Relaxed structures from a DFT study of Li on Zn's site next to Si on Ga's site in InGaZnO4 (P2/m); Ga and Zn ordered in rows

They can include metastable forms, forms that only their symmetry keeps from distorting, and reference structures, such as a clean host or a free molecule. Many lattices were held, and may come from another functional. Learned potentials proposed many of the starting structures, and made any amorphous part.

A supercell with the defect (23 Ga, 24 In, 1 Li, 96 O, 1 Si and 23 Zn atoms, charge +1, net moment 1 μB), relaxed in HSE06:
168
Lattice="-6.6269 -7.6318 8.5523 -6.6422 7.5823 -8.6074 -3.3892 -9.5682 -8.6349" pbc="T T T"
O -10.01 -1.891 -14.974
O -6.722 -5.767 -12.809
O -8.39 -2.912 -12.82
O -13.381 -5.825 -12.716
O -10.008 -0.06 -12.672
O -8.319 2.788 -12.681
O -9.991 -5.786 -12.627
O -11.633 -2.903 -12.633
In -11.673 -4.839 -11.658
In -8.351 -4.819 -11.668
In -6.699 -1.957 -11.71
In -10.001 -1.993 -11.589
In -8.327 0.91 -11.576
O -11.699 -6.766 -10.664
O -6.712 -3.866 -10.678
O -8.339 -1.029 -10.642
O -8.339 -6.74 -10.542
O -9.997 -3.892 -10.522
Zn -11.65 -6.746 -8.684
Zn -5.095 -6.714 -8.702
Zn -6.691 -3.857 -8.692
Zn -8.333 -1.014 -8.654
Ga -13.373 -9.626 -8.626
Ga -8.347 -6.762 -8.606
Ga -14.95 -6.744 -8.644
Ga -10.001 -3.887 -8.581
Ga -11.661 -1.012 -8.576
Ga -5.045 -0.98 -8.604
Ga -6.72 1.894 -8.581
O -6.962 3.869 -8.475
O -6.741 -7.767 -8.412
O -13.374 -7.73 -8.418
O -8.388 -4.873 -8.397
O -10.05 -1.999 -8.405
O -9.952 -7.676 -8.306
O -11.612 -4.805 -8.296
O -4.984 -4.793 -8.284
O -6.625 -1.928 -8.275
O -8.292 0.933 -8.298
O -15.136 -6.841 -6.57
O -6.686 -9.651 -6.514
O -13.38 -9.619 -6.455
O -8.363 -6.771 -6.454
O -10.025 -3.889 -6.455
O -11.682 -1.023 -6.462
O -6.707 1.911 -6.497
O -9.926 -9.574 -6.358
O -11.598 -6.71 -6.361
O -4.911 -6.721 -6.401
O -3.412 -3.867 -6.426
O -5.057 -0.986 -6.431
O -9.91 1.958 -6.389
Ga -15.011 -10.528 -6.254
O -13.252 -3.855 -6.344
O -6.606 -3.822 -6.329
O -8.26 -0.94 -6.327
O -4.972 4.759 -6.341
Ga -8.312 -10.55 -6.179
Ga -9.976 -7.688 -6.165
Ga -11.625 -4.823 -6.17
Ga -5.004 -4.81 -6.152
O -8.366 4.687 -6.197
Zn -11.667 -10.547 -6.112
Zn -13.332 -7.689 -6.099
Zn -6.662 -7.709 -6.077
Zn -8.319 -4.824 -6.068
Ga -6.646 -1.933 -6.137
Zn -3.355 -1.915 -6.056
Ga -8.299 0.948 -6.14
Zn -5.005 -10.55 -6.018
Zn -9.977 -1.949 -6.046
Zn -5.011 0.949 -6.045
Zn -6.67 3.811 -5.959
Ga -3.386 -7.681 -5.905
O -8.326 -10.549 -4.233
O -9.997 -7.68 -4.224
O -11.625 -4.832 -4.227
O -5.025 -4.845 -4.208
O -13.298 -1.972 -4.229
O -6.658 -1.945 -4.193
O -8.304 0.939 -4.203
O -9.984 -13.378 -4.109
O -11.637 -10.525 -4.121
O -6.633 -7.656 -4.087
O -13.321 -7.636 -4.111
O -8.31 -4.794 -4.081
O -9.972 -1.934 -4.062
O -3.304 -1.921 -4.058
O -11.579 0.923 -4.079
O -4.975 0.939 -4.055
In -13.272 -3.88 -3.186
In -11.673 -12.444 -3.135
In -8.367 -12.426 -3.05
In -9.998 -9.58 -3.117
In -6.68 -9.569 -3.069
In -11.645 -6.727 -3.097
In -8.333 -6.716 -3.103
In -9.978 -3.854 -3.062
In -3.377 -3.857 -3.134
In -6.672 -3.847 -3.077
In -8.311 -0.99 -3.084
In -4.989 -0.984 -3.062
In -5.038 -6.7 -2.982
In -11.645 -0.993 -3.043
In -9.954 1.844 -3.016
In -6.633 1.87 -3.019
In -3.33 1.891 -3.05
O -11.698 -14.355 -2.124
O -6.712 -11.48 -2.06
O -8.36 -8.633 -2.096
O -10.005 -5.782 -2.091
O -11.685 -2.939 -2.078
O -5.009 -2.918 -2.077
O -6.668 -0.056 -2.061
O -8.372 -14.343 -1.952
O -10.011 -11.476 -1.972
O -11.66 -8.625 -1.995
O -13.296 -5.725 -1.965
O -3.375 -5.715 -2.036
O -8.311 -2.892 -1.951
O -1.672 -2.885 -1.951
O -5.026 -8.602 -1.907
O -6.686 -5.746 -1.942
O -9.953 -0.049 -1.937
O -3.308 -0.036 -1.929
Si -1.708 -2.879 -0.274
Li -13.266 -0.191 -0.159
Zn -6.668 -11.454 -0.084
Zn -8.338 -8.606 -0.109
Zn -9.994 -5.746 -0.106
Zn -4.954 -2.893 -0.084
Zn -11.666 -2.848 -0.096
Zn -6.637 -0.044 -0.072
O -9.949 -15.329 -0.016
Ga -10.019 -11.478 -0.032
Ga -6.679 -5.744 0.006
Zn -3.333 -5.689 -0.044
Ga -8.326 -2.898 -0.007
Ga -3.301 -0.101 0.008
O -11.728 -6.722 0.147
O -3.08 -3.685 0.128
O -1.758 -1.285 0.124
O -8.396 -12.454 0.191
O -10.06 -9.595 0.168
O -5.05 -6.696 0.192
O -6.692 -3.859 0.191
O -8.357 -1.016 0.212
O -6.631 -9.521 0.317
O -8.282 -6.67 0.293
O -9.949 -3.803 0.274
O -11.572 -0.951 0.323
O -4.931 -0.967 0.309
O -6.694 -5.762 2.144
O -8.346 -2.925 2.141
O -9.923 -5.704 2.227
O -4.862 -2.881 2.218
O -8.262 -8.561 2.257
Ga -6.649 -9.538 2.433
Ga -8.307 -6.675 2.426
Ga -9.965 -3.824 2.433
Zn -8.338 -12.437 2.484
Zn -6.627 -3.827 2.538
Zn -4.982 -6.663 2.55
Ga -3.28 -3.793 2.642
O -8.318 -6.663 4.366
In -8.29 -8.557 5.457
In -6.635 -5.744 5.512
O -6.682 -7.647 6.509
